Relaxed structures from a DFT study of one Ir atom on free-standing graphene with a divacancy whose 4 rim atoms each carry one H

They can include metastable forms and reference structures, such as a clean host or a free molecule. Learned potentials proposed many of the starting structures, and made any amorphous part.

A slab (C70H4Ir, net moment 3 μB), relaxed in r2SCAN+rVV10:
75
Lattice="14.7285 0 0 -7.3642 12.7552 0 0 0 14" pbc="T T F"
H 1.578 0.267 6.001
H -0.559 1.5 6
H 7.911 11.243 6.016
H 5.779 12.474 6.016
C 1.852 0.454 7.048
C -0.534 1.831 7.047
C 7.894 10.924 7.067
C 5.512 12.299 7.068
C 1.894 1.885 7.341
C 0.685 2.583 7.34
C 11.665 0.331 7.422
C 12.909 2.487 7.407
C 6.677 10.173 7.371
C -5.547 10.269 7.42
C 5.469 10.87 7.372
C -4.302 12.424 7.409
C 11.687 1.756 7.475
C -4.324 11 7.476
C 4.275 0.359 7.62
C 3.097 2.529 7.643
C -1.828 3.883 7.616
C 0.64 3.947 7.641
C 9.19 8.873 7.632
C 3.088 12.396 7.636
C 9.215 0.351 7.742
C 4.306 1.791 7.686
C 9.223 1.765 7.744
C 10.455 2.467 7.665
C 10.447 3.885 7.739
C -0.603 4.625 7.683
C 11.667 4.599 7.73
C 7.966 8.131 7.705
C -4.305 8.157 7.737
C 6.722 8.808 7.671
C -3.085 8.871 7.742
C 4.266 10.227 7.673
C -3.093 10.289 7.666
C -1.861 10.991 7.743
C 3.057 10.965 7.71
C -1.853 12.404 7.735
C 6.746 0.354 7.793
C 6.76 1.77 7.819
C 5.527 2.481 7.821
C 7.989 2.475 7.821
C 3.083 3.926 7.837
C 1.857 4.634 7.837
C 9.215 4.599 7.821
C -3.068 6.02 7.788
C -0.617 6.028 7.819
C 9.211 6.015 7.822
C -1.848 6.74 7.815
C 7.979 6.727 7.833
C 10.431 6.735 7.792
C -1.853 8.157 7.82
C -0.626 10.281 7.825
C 1.835 10.275 7.838
C 0.602 10.986 7.828
C 0.616 12.402 7.798
C 5.531 3.899 7.908
C 7.988 3.891 7.856
C 4.308 4.613 7.946
C 6.759 4.601 7.916
C 1.84 6.038 7.946
C 6.753 6.015 7.917
C 0.61 6.74 7.908
C 5.505 8.121 7.863
C 0.603 8.155 7.918
C 4.279 8.829 7.864
C -0.626 8.864 7.858
C 1.831 8.857 7.921
Ir 0.002 0.006 7.961
C 4.296 6.022 8
C 3.066 6.732 8
C 5.522 6.717 7.959
C 3.054 8.141 7.961

A slab (C70H4Ir, net moment 3 μB), relaxed in r2SCAN+rVV10:
75
Lattice="14.7285 0 0 -7.3642 12.7552 0 0 0 14" pbc="T T F"
H -6.724 11.888 5.348
C 7.988 10.856 5.649
H 13.753 0.134 5.673
C 6.764 10.212 5.757
C 5.512 10.947 5.81
C 5.478 12.338 5.845
C 6.755 8.807 5.946
C 5.526 8.105 6.034
C 7.984 8.107 6.011
C 4.297 8.817 6.042
C 9.21 8.815 6.046
C -5.526 10.232 5.955
C 4.296 10.234 5.976
C 11.679 0.308 6.106
C 6.761 5.985 6.117
C 9.214 5.985 6.139
C 5.53 6.696 6.118
C 7.986 6.689 6.084
C -4.29 8.115 6.145
C 1.843 10.24 6.14
C 3.075 10.948 6.069
C 3.077 12.363 6.12
C 6.762 0.324 6.201
C 9.215 0.32 6.169
C 6.766 1.74 6.203
C 9.223 1.735 6.164
C 7.995 2.444 6.169
C 10.458 2.444 6.21
C 5.536 3.864 6.233
C 7.99 3.863 6.162
C 10.444 3.862 6.217
C 6.763 4.57 6.165
C 9.216 4.57 6.167
C -3.064 5.997 6.243
C 4.303 5.993 6.209
C 3.079 6.703 6.235
C 10.442 6.698 6.172
C -1.842 8.124 6.235
C 3.075 8.117 6.151
C -3.069 8.829 6.17
C -0.61 8.831 6.238
C 1.844 8.828 6.178
C -0.612 10.248 6.214
C -3.079 10.255 6.185
C -4.303 10.961 6.176
C -1.84 10.958 6.223
C 0.618 10.952 6.183
C -1.831 12.372 6.231
C 0.623 12.37 6.18
C 4.31 0.326 6.329
C 11.69 1.739 6.305
C 5.541 2.451 6.262
C 4.308 4.576 6.279
C 11.663 4.577 6.267
C -1.839 6.709 6.301
C 0.615 8.122 6.255
C 4.312 1.746 6.365
C 3.088 3.877 6.413
C -0.61 6.006 6.418
C 1.852 6 6.357
C 0.616 6.707 6.353
C -4.284 12.375 6.412
C 3.098 2.46 6.488
C -1.858 3.872 6.45
C 1.868 4.598 6.472
C 12.864 2.47 6.602
C -0.619 4.59 6.564
C 1.904 1.736 6.743
C 0.636 3.897 6.653
C 1.934 0.36 6.764
C 0.657 2.47 6.906
H -6.32 12.588 7.065
C -0.657 1.918 7.221
H 14.025 0.887 7.547
Ir 0.005 3.264 8.652

A slab (C70H4Ir, net moment 3 μB), relaxed in r2SCAN+rVV10:
75
Lattice="14.7285 0 0 -7.3642 12.7552 0 0 0 14" pbc="T T F"
H 8.152 11.198 5.351
H 5.693 12.707 5.432
H 0.227 0.512 6.142
C 8.009 10.892 6.393
C 5.425 12.364 6.429
C 6.733 10.197 6.67
C 5.497 10.932 6.708
C -5.489 10.254 6.93
C 11.658 0.351 7.012
C 6.757 8.829 7.029
C 7.999 8.131 7.094
C 9.236 8.852 7.085
C 4.3 10.26 7.102
C 5.54 8.141 7.244
C -4.318 10.997 7.225
C 3.077 10.978 7.19
C 3.081 12.405 7.197
C 11.705 1.746 7.287
C 9.237 6.018 7.338
C 8.004 6.731 7.273
C 10.46 6.728 7.339
C -4.273 8.148 7.272
C -3.058 8.869 7.326
C 4.312 8.857 7.27
C -3.079 10.29 7.337
C 1.855 10.282 7.343
C 9.223 0.356 7.367
C 9.235 1.77 7.388
C 10.473 2.465 7.375
C 8.008 3.897 7.448
C 10.47 3.889 7.411
C 9.241 4.601 7.404
C 11.696 4.6 7.418
C -3.04 6.02 7.405
C 6.777 6.025 7.386
C -1.819 6.742 7.449
C 5.549 6.734 7.398
C -1.826 8.16 7.409
C 3.087 8.16 7.419
C -0.603 8.868 7.439
C 1.859 8.866 7.418
C -0.611 10.289 7.43
C -1.844 10.996 7.427
C 0.621 10.992 7.405
C 0.624 12.406 7.424
C 4.284 0.366 7.545
C 6.758 0.36 7.482
C 6.774 1.779 7.513
C 8.005 2.483 7.457
C 12.94 2.463 7.51
C -1.801 3.89 7.501
C 6.781 4.61 7.482
C -0.593 6.038 7.547
C 4.324 6.036 7.531
C 3.095 6.747 7.529
C 0.628 8.162 7.479
C -4.333 12.432 7.465
C -1.843 12.413 7.475
Ir 7.327 12.503 7.45
C 5.551 2.488 7.6
C 5.555 3.907 7.585
C -0.588 4.621 7.612
C 4.33 4.625 7.628
C 1.869 6.046 7.604
C 0.634 6.749 7.553
C 1.831 0.403 7.713
C 4.319 1.783 7.664
C 0.647 3.934 7.741
C 3.106 3.927 7.734
C 1.878 4.638 7.708
C -0.563 1.816 7.85
C 3.11 2.51 7.783
C 1.89 1.81 7.863
C 0.657 2.538 7.884
H 14.032 0.958 8.649

A slab (C70H4Ir, net moment 2 μB), relaxed in r2SCAN+rVV10:
75
Lattice="14.7285 0 0 -7.3642 12.7552 0 0 0 14" pbc="T T F"
H 7.68 11.957 5.493
H 13.773 0.652 5.678
H 0.822 1.005 5.748
Ir 0.046 0.045 6.788
C 5.506 12.234 7.349
C 7.881 10.924 7.44
C 11.71 0.273 7.594
C 1.869 0.454 7.584
C 6.703 10.163 7.597
C -5.586 10.278 7.577
C 5.461 10.858 7.579
C -4.339 11 7.627
C 11.715 1.716 7.705
C 9.18 8.85 7.728
C -4.316 12.43 7.687
C 9.23 0.316 7.845
C 9.24 1.731 7.847
C 10.48 2.431 7.8
C 12.929 2.463 7.818
C -4.315 8.14 7.794
C 7.976 8.105 7.816
C 6.733 8.784 7.803
C -3.092 8.856 7.8
C 4.257 10.196 7.808
C -3.108 10.28 7.752
C 3.051 10.937 7.831
C -1.865 10.975 7.838
C 3.091 12.351 7.765
C 6.76 0.333 7.931
C 4.293 0.35 7.895
C -0.531 1.818 7.903
C 8.012 2.445 7.936
C -1.822 3.878 7.896
C 10.462 3.856 7.852
C 9.232 4.568 7.905
C 11.675 4.586 7.866
C -3.067 6.007 7.883
C 9.219 5.987 7.89
C -1.848 6.726 7.932
C 7.989 6.694 7.914
C 10.431 6.718 7.851
C -1.862 8.143 7.894
C -0.633 8.847 7.936
C 1.824 10.243 7.926
C -0.636 10.26 7.898
C 0.6 10.96 7.91
C -1.845 12.388 7.892
C 0.624 12.373 7.895
C 6.778 1.745 7.98
C 1.898 1.805 7.992
C 4.325 1.76 8.046
C 0.674 2.531 8.046
C 8.007 3.861 7.964
C -0.603 4.605 8.022
C 6.777 4.574 8.049
C -0.619 6.017 8.025
C 6.766 5.986 8.018
C 0.599 8.134 8.023
C 5.51 8.09 7.953
C 1.827 8.832 8.014
C 4.277 8.796 7.959
C 3.111 2.486 8.143
C 5.554 2.458 8.067
C 0.642 3.923 8.107
C 5.551 3.871 8.122
C 0.609 6.722 8.082
C 3.072 6.71 8.147
C 5.531 6.69 8.06
C 3.054 8.113 8.061
C 3.096 3.897 8.216
C 1.868 4.614 8.185
C 4.322 4.588 8.19
C 1.845 6.017 8.158
C 4.306 5.997 8.154
H 14.182 0.869 8.507

A slab (C70H4Ir, net moment 2 μB), relaxed in r2SCAN+rVV10:
75
Lattice="14.7285 0 0 -7.3642 12.7552 0 0 0 14" pbc="T T F"
H 14.073 0.728 5.273
H -6.699 11.663 5.51
C 7.923 10.929 6.443
C 6.708 10.198 6.533
Ir 0.037 0.238 6.586
C 5.479 10.919 6.592
C 6.725 8.809 6.724
C 4.26 10.23 6.737
C 5.536 12.322 6.679
C 5.497 8.11 6.81
C 7.961 8.123 6.822
C 4.268 8.819 6.805
C -5.568 10.287 6.812
C 11.714 0.314 6.935
C 6.743 6.001 6.946
C 5.51 6.705 6.921
C 7.969 6.711 6.915
C 3.046 8.126 6.923
C 9.174 8.864 6.888
C 1.823 10.26 6.93
C 3.055 10.961 6.853
C 3.093 12.377 6.929
C 9.221 0.335 7.005
C 9.22 1.75 7.032
C 7.98 3.879 7.039
C 6.749 4.588 7.027
C 9.205 4.589 7.041
C 4.285 6.008 7.018
C 9.197 6.006 6.998
C 3.056 6.719 7.022
C 10.416 6.731 7.03
C 0.594 8.141 7.042
C -4.322 8.152 6.998
C 1.821 8.844 6.956
C -3.097 8.861 7.017
C -0.635 8.854 7.046
C -3.104 10.284 7.037
C -0.634 10.268 7.037
C -4.338 11.001 7.043
C 0.6 10.971 6.999
C 0.617 12.388 7.02
C 6.75 0.344 7.074
C 6.754 1.756 7.094
C 11.696 1.751 7.134
C 7.987 2.46 7.052
C 10.456 2.458 7.078
C 5.521 3.885 7.109
C 10.438 3.878 7.098
C 4.296 4.599 7.126
C 11.653 4.6 7.149
C -3.083 6.022 7.102
C 1.831 6.023 7.144
C -1.862 6.732 7.122
C 0.601 6.729 7.134
C -1.867 8.148 7.061
C -1.865 10.982 7.071
C -1.853 12.394 7.107
C 4.285 0.347 7.238
C 5.523 2.468 7.166
C -0.629 6.019 7.206
C 4.299 1.771 7.291
C -1.853 3.893 7.303
C 3.071 3.908 7.273
C -0.622 4.619 7.348
C 1.846 4.62 7.288
C -4.313 12.4 7.311
C 3.082 2.501 7.403
C 12.878 2.484 7.383
C 0.623 3.925 7.447
C 1.868 0.377 7.712
C 1.873 1.823 7.668
C 0.644 2.548 7.697
C -0.613 1.795 7.78
H -6.096 12.642 8.5
H 13.967 1.254 8.727

A slab (C70H4Ir, net moment 3 μB), relaxed in r2SCAN+rVV10:
75
Lattice="14.7285 0 0 -7.3642 12.7552 0 0 0 14" pbc="T T F"
H 13.553 0.125 5.357
C 6.741 10.214 6.136
C 5.495 10.917 6.117
C 5.515 8.101 6.248
C 6.745 8.807 6.208
C 5.511 12.334 6.156
C 5.523 6.692 6.346
C 7.979 8.123 6.326
C 4.286 8.809 6.276
C 4.28 10.227 6.252
C 7.929 10.968 6.289
C 4.297 5.991 6.434
C 6.758 5.99 6.392
C 3.067 6.699 6.436
C 7.984 6.704 6.384
C 3.062 8.112 6.371
C 1.836 8.831 6.425
C 9.188 8.862 6.447
C 1.838 10.249 6.439
C 3.068 10.953 6.381
C 11.701 0.316 6.491
C 7.993 3.871 6.532
C 6.762 4.577 6.492
C 9.216 4.581 6.529
C 1.84 6 6.544
C 9.21 5.999 6.472
C 10.431 6.722 6.505
C -4.308 8.144 6.514
C 0.61 8.129 6.495
C -0.618 8.842 6.54
C -5.569 10.291 6.532
C 0.616 10.959 6.537
C 3.095 12.369 6.496
Ir 0.2 0.158 6.551
C 6.768 0.332 6.643
C 9.228 0.325 6.574
C 6.771 1.746 6.64
C 9.231 1.743 6.579
C 8 2.451 6.579
C 10.465 2.452 6.618
C 5.534 3.873 6.582
C 10.448 3.872 6.601
C 4.306 4.58 6.564
C 11.666 4.589 6.619
C -3.068 6.011 6.56
C -0.613 6.007 6.631
C -1.846 6.721 6.574
C 0.614 6.711 6.551
C -1.852 8.139 6.551
C -3.081 8.853 6.56
C -0.616 10.256 6.574
C 0.631 12.377 6.582
C 11.705 1.746 6.711
C 5.537 2.457 6.698
C 3.083 3.885 6.718
C 1.849 4.59 6.693
C -3.087 10.276 6.65
C -1.846 10.969 6.659
C -1.829 12.381 6.71
C -1.839 3.885 6.789
C -0.605 4.601 6.785
C -4.318 10.996 6.767
C 4.317 0.33 6.895
C 4.322 1.762 6.878
C 3.096 2.488 6.939
C 0.629 3.901 6.869
C 12.889 2.484 6.982
C -4.259 12.382 7.058
C 1.901 1.827 7.308
C 0.646 2.53 7.271
C 1.941 0.377 7.598
C -0.629 1.88 7.564
H 7.04 12.307 7.865
H 1.756 0.109 8.643
H -0.787 1.486 8.566

A slab (C70H4Ir, net moment 2 μB), relaxed in r2SCAN+rVV10:
75
Lattice="14.7285 0 0 -7.3642 12.7552 0 0 0 14" pbc="T T F"
H 1.589 0.354 5.874
H -0.489 1.554 5.874
H 7.85 11.2 5.877
H 5.775 12.397 5.876
Ir 14.727 -0.001 6.59
C 1.903 0.509 7.056
C -0.512 1.904 7.055
C 7.874 10.851 7.061
C 5.459 12.245 7.058
C 11.665 0.31 7.342
C 12.928 2.497 7.341
C -5.566 10.258 7.347
C -4.303 12.445 7.342
C 11.699 1.749 7.375
C 1.913 1.903 7.392
C 0.689 2.609 7.392
C 6.673 10.147 7.4
C 5.449 10.853 7.398
C -4.337 11.007 7.379
C 4.284 0.372 7.602
C 10.469 2.459 7.583
C -1.821 3.897 7.605
C 9.183 8.859 7.609
C -3.107 10.297 7.589
C 3.078 12.383 7.604
C 9.216 0.345 7.695
C 4.314 1.793 7.735
C 9.231 1.76 7.682
C 3.106 2.537 7.723
C 10.455 3.88 7.685
C 0.643 3.959 7.727
C -0.606 4.633 7.741
C 11.673 4.601 7.699
C 7.969 8.122 7.744
C -4.31 8.155 7.703
C 6.72 8.797 7.732
C -3.093 8.875 7.691
C 4.257 10.219 7.731
C -1.869 10.996 7.688
C 3.048 10.963 7.741
C -1.853 12.41 7.696
C 6.748 0.356 7.766
C 6.768 1.77 7.814
C 8.001 2.471 7.796
C 9.225 4.59 7.8
C -3.067 6.022 7.773
C 9.215 6.009 7.821
C -1.853 6.747 7.825
C 10.429 6.733 7.774
C -1.863 8.166 7.807
C -0.639 10.285 7.804
C 0.595 10.986 7.821
C 0.615 12.399 7.768
C 5.539 2.483 7.865
C 7.998 3.885 7.855
C -0.621 6.039 7.875
C 7.984 6.716 7.873
C -0.636 8.87 7.864
C 1.823 10.273 7.873
C 3.088 3.932 7.951
C 5.54 3.895 7.985
C 1.859 4.641 7.954
C 6.768 4.596 7.968
C 6.76 6.009 7.99
C 0.602 6.746 7.994
C 5.503 8.114 7.958
C 0.595 8.16 7.977
C 4.274 8.824 7.958
C 1.822 8.86 7.994
C 4.313 4.612 8.06
C 1.836 6.041 8.065
C 4.298 6.021 8.124
C 3.064 6.734 8.126
C 5.526 6.714 8.064
C 3.05 8.143 8.067

A slab (C70H4Ir, net moment 2 μB), relaxed in r2SCAN+rVV10:
75
Lattice="14.7285 0 0 -7.3642 12.7552 0 0 0 14" pbc="T T F"
H 7.327 11.838 5.532
H 13.92 0.818 5.665
H 1.524 0.427 6.179
Ir 7.309 12.74 6.829
C 1.889 0.489 7.357
C 5.472 12.228 7.406
C 7.87 10.901 7.497
C -5.594 10.269 7.61
C -4.344 11.002 7.609
C -4.307 12.43 7.593
C 11.689 0.278 7.652
C 11.703 1.724 7.725
C 6.694 10.16 7.723
C 5.448 10.86 7.705
C 4.286 0.356 7.848
C -0.527 1.821 7.76
C 1.9 1.849 7.796
C 10.47 2.438 7.849
C 12.921 2.469 7.77
C 9.174 8.849 7.81
C -3.099 8.861 7.849
C -3.113 10.284 7.777
C 9.218 0.323 7.927
C 9.23 1.738 7.915
C 0.68 2.554 7.866
C -1.828 3.882 7.869
C 10.454 3.862 7.902
C 11.668 4.589 7.891
C -3.073 6.011 7.925
C 10.424 6.721 7.922
C -4.321 8.141 7.859
C -1.869 8.149 7.947
C 7.969 8.11 7.945
C -1.873 10.98 7.875
C -1.855 12.393 7.912
C 3.077 12.357 7.861
C 6.749 0.339 7.978
C 4.318 1.771 7.991
C 6.769 1.751 8.023
C 3.106 2.504 8.038
C 8.003 2.451 8.003
C 0.639 3.938 8.013
C 7.999 3.867 8.045
C -0.609 4.614 7.981
C 9.224 4.573 7.984
C -0.625 6.024 8.039
C 9.211 5.992 7.983
C -1.856 6.731 7.969
C 7.983 6.698 8.041
C 6.725 8.788 7.96
C -0.641 8.854 8.008
C 4.25 10.204 7.966
C -0.645 10.266 7.971
C 3.041 10.945 7.966
C 0.59 10.966 8.006
C 0.613 12.38 7.976
C 5.543 2.465 8.079
C 6.768 4.579 8.143
C 6.76 5.992 8.149
C 0.601 6.729 8.131
C 0.591 8.142 8.112
C 5.502 8.097 8.127
C 1.817 8.84 8.143
C 4.271 8.805 8.133
C 1.814 10.252 8.056
C 3.088 3.908 8.186
C 5.541 3.878 8.176
C 1.86 4.625 8.154
C 4.314 4.594 8.24
C 1.836 6.026 8.205
C 5.524 6.697 8.21
C 3.046 8.122 8.21
C 4.297 6.004 8.266
C 3.063 6.717 8.257
H -0.498 0.92 8.468

A slab (C70H4Ir, net moment 3 μB), relaxed in r2SCAN+rVV10:
75
Lattice="14.7285 0 0 -7.3642 12.7552 0 0 0 14" pbc="T T F"
H 14.094 0.743 5.26
H -6.405 12.577 5.26
Ir 0.122 0.213 6.57
C 6.714 10.208 6.79
C 5.482 10.919 6.789
C 7.89 10.971 6.797
C 5.554 12.319 6.795
C 5.495 8.101 6.907
C 4.267 8.81 6.906
C 6.723 8.804 6.878
C 4.262 10.225 6.876
C 3.052 10.95 6.946
C 11.719 0.307 7.014
C 4.276 5.989 7.03
C 6.737 5.988 7.003
C 3.047 6.699 7.031
C 5.502 6.691 6.973
C 7.962 6.7 6.998
C 3.042 8.111 6.972
C 7.956 8.119 6.95
C 1.816 8.829 7.002
C 9.162 8.863 7.015
C 1.82 10.246 6.994
C -5.595 10.303 7.017
C 3.093 12.366 7.01
C 6.749 0.327 7.133
C 9.219 0.321 7.073
C 6.75 1.741 7.139
C 9.212 1.738 7.091
C 7.98 2.446 7.101
C 10.445 2.444 7.14
C 5.512 3.868 7.12
C 7.972 3.866 7.085
C 4.284 4.576 7.116
C 6.742 4.573 7.063
C 9.196 4.576 7.096
C -3.092 6.009 7.138
C 1.82 5.999 7.117
C 9.188 5.995 7.062
C -1.868 6.717 7.145
C 0.592 6.709 7.123
C 10.407 6.721 7.089
C -4.333 8.146 7.078
C -1.873 8.134 7.105
C 0.588 8.126 7.064
C -3.102 8.848 7.096
C -0.64 8.838 7.087
C -3.107 10.269 7.142
C -0.637 10.253 7.095
C 0.597 10.956 7.059
C 0.616 12.374 7.083
C 11.682 1.738 7.204
C 5.516 2.452 7.19
C 3.058 3.877 7.226
C 10.428 3.866 7.152
C 1.827 4.588 7.227
C 11.644 4.586 7.185
C -0.636 6.004 7.194
C -4.338 10.987 7.206
C -1.867 10.965 7.151
C -1.852 12.378 7.182
C 4.286 0.328 7.317
C 4.293 1.754 7.316
C -1.86 3.877 7.319
C -0.629 4.595 7.319
C 3.069 2.473 7.369
C 12.869 2.468 7.442
C 0.606 3.895 7.371
C -4.298 12.38 7.441
C 1.857 1.79 7.648
C 0.62 2.503 7.648
C 1.866 0.352 7.838
C -0.629 1.792 7.838
H 14 1.179 8.74
H -5.98 12.714 8.739

A slab (C70H4Ir, net moment 3 μB), relaxed in r2SCAN+rVV10:
75
Lattice="14.7285 0 0 -7.3642 12.7552 0 0 0 14" pbc="T T F"
Ir 0.011 0.02 6.034
C 4.297 6.025 5.99
C 3.067 6.735 5.99
C 5.524 6.719 6.024
C 3.056 8.145 6.025
C 5.533 3.902 6.102
C 4.309 4.616 6.056
C 6.761 4.604 6.092
C 1.841 6.041 6.055
C 6.755 6.018 6.076
C 0.611 6.743 6.1
C 5.507 8.125 6.11
C 0.605 8.158 6.092
C 4.281 8.833 6.111
C 1.833 8.86 6.077
C 6.748 0.357 6.237
C 6.762 1.774 6.208
C 5.53 2.484 6.201
C 7.99 2.478 6.203
C 3.085 3.929 6.171
C 7.99 3.895 6.161
C 1.859 4.637 6.17
C 9.217 4.602 6.195
C -3.067 6.024 6.231
C -0.615 6.032 6.197
C 9.213 6.019 6.187
C -1.847 6.744 6.204
C 7.981 6.731 6.162
C 10.433 6.739 6.222
C -1.851 8.16 6.201
C -0.624 8.868 6.162
C -0.624 10.284 6.199
C 1.837 10.278 6.165
C 0.604 10.989 6.191
C 0.618 12.405 6.226
C 9.217 0.355 6.276
C 4.308 1.795 6.336
C 9.225 1.768 6.278
C 10.449 3.889 6.28
C -0.601 4.629 6.331
C 11.669 4.602 6.289
C 7.968 8.135 6.281
C -4.303 8.161 6.273
C 6.724 8.812 6.303
C -3.083 8.874 6.277
C 4.268 10.231 6.304
C -1.858 10.994 6.285
C 3.059 10.968 6.283
C -1.85 12.408 6.295
C 4.277 0.363 6.406
C 3.099 2.533 6.373
C 10.457 2.471 6.353
C -1.826 3.887 6.4
C 0.642 3.951 6.371
C 9.192 8.877 6.365
C -3.09 10.292 6.355
C 3.091 12.4 6.367
C 11.689 1.759 6.535
C -4.323 11.003 6.538
C 11.669 0.334 6.576
C 12.911 2.491 6.606
C 6.679 10.177 6.6
C -5.546 10.273 6.576
C 5.472 10.874 6.6
C -4.3 12.428 6.61
C 1.896 1.889 6.676
C 0.686 2.587 6.674
C 7.892 10.929 6.914
C 5.518 12.3 6.914
C 1.853 0.457 6.966
C -0.533 1.835 6.963
H 1.568 0.266 8.01
H -0.558 1.494 8.007
H 7.899 11.242 7.968
H 5.785 12.463 7.968

A slab (C70H4Ir, net moment 2 μB), relaxed in r2SCAN+rVV10:
75
Lattice="14.7285 0 0 -7.3642 12.7552 0 0 0 14" pbc="T T F"
H 13.266 0.03 5.423
H -6.609 11.503 5.421
C 7.967 10.957 6.363
C 5.504 12.379 6.364
C 6.714 10.206 6.466
C 5.48 10.918 6.466
C 6.734 8.827 6.74
C 4.276 10.246 6.739
C 11.665 0.351 6.802
C 7.978 8.136 6.842
C -5.531 10.279 6.802
C 3.055 10.978 6.841
C 5.512 8.132 6.889
C 4.285 8.841 6.888
C 9.205 8.864 6.888
C 3.072 12.405 6.887
C 9.211 0.355 7.032
C 6.756 6.022 7.045
C 5.525 6.727 7.035
C 7.985 6.732 6.977
C 3.061 8.149 7.035
C -4.299 8.155 7.034
C 1.836 8.863 7.044
C 1.836 10.282 6.975
C 6.742 0.361 7.135
C 11.696 1.745 7.059
C 9.223 1.768 7.075
C 7.99 2.482 7.123
C 10.46 2.465 7.098
C 7.992 3.896 7.12
C 10.454 3.889 7.131
C 6.762 4.609 7.133
C 9.224 4.602 7.103
C -3.06 6.021 7.138
C 9.218 6.02 7.054
C 10.438 6.731 7.075
C -1.847 8.162 7.124
C 0.609 8.161 7.133
C -3.082 8.873 7.075
C -0.624 8.871 7.12
C -3.097 10.292 7.096
C -0.628 10.29 7.101
C -4.338 11.002 7.057
C -1.861 10.999 7.129
C 0.603 10.994 7.051
C 0.609 12.406 7.071
C 4.271 0.371 7.249
C 6.758 1.779 7.165
C 5.533 2.49 7.25
C 5.536 3.907 7.223
C 11.68 4.598 7.157
C 4.301 6.031 7.155
C -1.84 6.743 7.168
C 0.614 6.749 7.225
C 3.071 6.741 7.155
C -1.859 12.415 7.153
C 4.305 1.789 7.339
C 12.932 2.459 7.275
C -1.815 3.885 7.253
C -0.605 4.623 7.343
C 4.31 4.623 7.258
C -0.612 6.037 7.253
C 1.847 6.045 7.259
C -4.338 12.43 7.272
C 3.087 3.93 7.386
C 1.858 4.639 7.386
C 3.094 2.517 7.468
C 0.631 3.938 7.469
Ir 7.249 12.555 7.495
C 1.835 0.408 7.611
C -0.565 1.794 7.613
C 1.88 1.834 7.642
C 0.647 2.546 7.643
H 13.966 0.996 8.579
H -6.122 12.591 8.578

A slab (C70H4Ir, net moment 3 μB), relaxed in r2SCAN+rVV10:
75
Lattice="14.7285 0 0 -7.3642 12.7552 0 0 0 14" pbc="T T F"
H 5.734 12.722 5.411
H 8.09 11.358 5.45
C 7.966 10.894 6.431
C 5.379 12.385 6.39
H 1.117 0.304 6.673
C 6.708 10.241 6.735
C 5.453 10.967 6.722
C 11.583 0.374 6.887
C -5.535 10.272 6.964
C 11.65 1.765 7.148
C 6.725 8.865 7.132
C 4.254 10.285 7.109
C 3.029 10.997 7.144
C 3.022 12.426 7.096
C 7.955 8.161 7.186
C 9.19 8.877 7.156
C -4.335 11.011 7.201
C 9.171 0.377 7.278
C 9.187 1.789 7.306
C 10.426 2.483 7.28
C 7.962 6.753 7.334
C -4.312 8.164 7.304
C 5.505 8.175 7.311
C -3.092 8.878 7.319
C 4.271 8.885 7.301
C -3.102 10.298 7.305
C 1.812 10.297 7.305
C 6.722 0.377 7.421
C 12.914 2.444 7.364
C 7.959 2.501 7.407
C -1.84 3.882 7.437
C 7.964 3.917 7.431
C 10.425 3.904 7.362
C 9.197 4.62 7.393
C 11.658 4.604 7.385
C -3.08 6.029 7.398
C 6.735 6.05 7.429
C 9.193 6.037 7.367
C -1.859 6.749 7.432
C 10.42 6.743 7.361
C 5.51 6.764 7.444
C -1.863 8.168 7.391
C 3.047 8.18 7.427
C -0.639 8.879 7.41
C 1.817 8.882 7.402
C -0.643 10.298 7.387
C -1.874 11.008 7.378
C 0.581 11.006 7.351
C -4.319 12.419 7.421
C -1.871 12.424 7.417
C 0.581 12.423 7.356
C 4.261 0.375 7.494
C 6.733 1.796 7.465
C 6.737 4.63 7.488
C -0.634 6.043 7.515
C 4.283 6.061 7.547
C 0.592 6.758 7.532
C 3.052 6.766 7.537
C 0.589 8.173 7.457
Ir 7.075 12.498 7.519
C -0.592 1.746 7.609
C 4.284 1.8 7.621
C 5.506 2.504 7.566
C 5.512 3.928 7.572
C -0.631 4.622 7.555
C 4.288 4.648 7.617
C 1.826 6.061 7.592
C 1.805 0.411 7.673
C 0.603 2.523 7.733
C 3.065 2.531 7.722
C 0.599 3.937 7.671
C 3.062 3.949 7.692
C 1.829 4.647 7.675
C 1.848 1.86 7.786
H -6.141 12.671 8.589

A slab (C70H4Ir, net moment 2 μB), relaxed in r2SCAN+rVV10:
75
Lattice="14.7285 0 0 -7.3642 12.7552 0 0 0 14" pbc="T T F"
H 1.039 0.152 5.595
H 5.787 12.448 6.141
H -0.396 1.598 6.25
H 7.926 11.195 6.171
Ir 0.079 0.039 6.861
C 7.898 10.846 7.317
C 5.467 12.261 7.285
C -0.495 1.902 7.467
C 11.666 0.316 7.592
C 1.871 0.499 7.565
C 6.683 10.15 7.61
C -5.552 10.25 7.634
C 5.462 10.861 7.601
C 11.704 1.749 7.669
C 12.938 2.492 7.692
C -4.336 11.005 7.707
C -4.328 12.454 7.728
C 3.081 12.386 7.848
C 1.905 1.874 7.882
C 10.472 2.459 7.881
C 0.685 2.598 7.871
C 6.726 8.794 7.945
C 9.192 8.851 7.877
C 4.266 10.221 7.934
C -3.106 10.297 7.897
C 9.219 0.347 7.968
C 4.278 0.375 7.972
C 9.234 1.76 7.973
C -1.815 3.894 7.967
C 10.46 3.879 7.994
C 11.679 4.599 8.024
C 7.973 8.118 7.984
C -4.303 8.15 7.991
C -3.089 8.874 7.986
C -1.867 10.998 7.991
C 3.055 10.963 7.96
C -1.856 12.413 8.016
C 0.617 12.4 8.045
C 6.749 0.357 8.074
C 4.315 1.787 8.13
C 6.771 1.77 8.138
C 8.005 2.471 8.102
C -0.606 4.632 8.125
C 9.229 4.589 8.097
C -3.061 6.021 8.087
C 9.22 6.007 8.105
C -1.848 6.747 8.138
C 7.988 6.715 8.131
C 10.435 6.729 8.067
C -1.858 8.166 8.102
C -0.631 8.871 8.145
C -0.635 10.287 8.082
C 1.83 10.274 8.107
C 0.6 10.987 8.081
C 3.108 2.526 8.156
C 5.545 2.482 8.219
C 8.002 3.884 8.157
C 0.64 3.951 8.161
C -0.618 6.04 8.213
C 5.509 8.115 8.17
C 4.281 8.827 8.165
C 1.83 8.862 8.236
C 3.092 3.929 8.337
C 5.545 3.895 8.316
C 1.864 4.641 8.344
C 6.772 4.595 8.266
C 6.764 6.01 8.254
C 0.608 6.749 8.308
C 5.531 6.716 8.31
C 3.058 8.147 8.3
C 0.6 8.161 8.252
C 4.319 4.615 8.392
C 1.843 6.045 8.39
C 4.305 6.025 8.405
C 3.072 6.739 8.401
